Relaxed point defects in BaRhSn (P4/nmm)

Each is one defect in a periodic cell, named by the atoms that it adds and removes. Nearby atoms may have rearranged, and its site needn't be the most stable one. Unless it was free, the lattice is the bulk crystal's, which may come from another functional.

One Sn vacancy (Ba16Rh16Sn15), relaxed in r2SCAN:
47
Lattice="0 -9.2537 8.1989 -9.2537 0 8.1989 -18.5074 -18.5074 16.3978" pbc="T T T"
Sn -1.054 -1.21 1.449
Ba -1.284 -5.93 5.727
Ba -5.895 -5.843 5.664
Ba -5.655 -1.009 5.727
Sn -3.804 -8.097 7.232
Rh -6.807 -8.097 7.919
Rh -8.097 -5.668 8.023
Rh -5.82 -3.46 8.131
Sn -5.7 -10.241 9.184
Sn -5.7 -5.953 9.184
Ba -8.097 -8.097 10.678
Ba -14.909 -15.184 13.926
Ba -10.299 -15.097 13.863
Ba -15.149 -10.35 13.863
Ba -10.538 -10.263 13.926
Sn -8.097 -12.597 14.947
Sn -12.724 -12.724 15.003
Sn -12.389 -17.35 15.431
Rh -9.386 -17.35 16.118
Rh -17.35 -10.525 16.222
Rh -15.074 -12.734 16.33
Rh -10.373 -12.714 16.33
Rh -17.35 -15.047 16.426
Rh -12.956 -14.948 16.403
Rh -12.491 -10.5 16.403
Rh -15.009 -17.35 16.501
Sn -10.494 -19.495 17.382
Sn -10.494 -15.206 17.382
Sn -15.14 -19.718 17.847
Sn -19.561 -14.983 17.847
Sn -15.14 -14.983 17.847
Ba -12.724 -12.724 18.849
Ba -17.35 -12.439 18.804
Ba -17.35 -17.35 18.942
Ba -12.74 -17.35 18.948
Ba -19.552 -19.604 22.062
Sn -17.35 -22.103 23.146
Sn -21.977 -21.977 23.202
Rh -19.627 -21.987 24.529
Rh -21.745 -24.201 24.602
Rh -22.21 -19.753 24.602
Rh -26.604 -19.654 24.624
Rh -19.692 -26.604 24.7
Ba -26.604 -22.262 27.003
Ba -21.977 -21.977 27.048
Ba -21.961 -26.604 27.147
Sn -26.604 -26.604 31.543
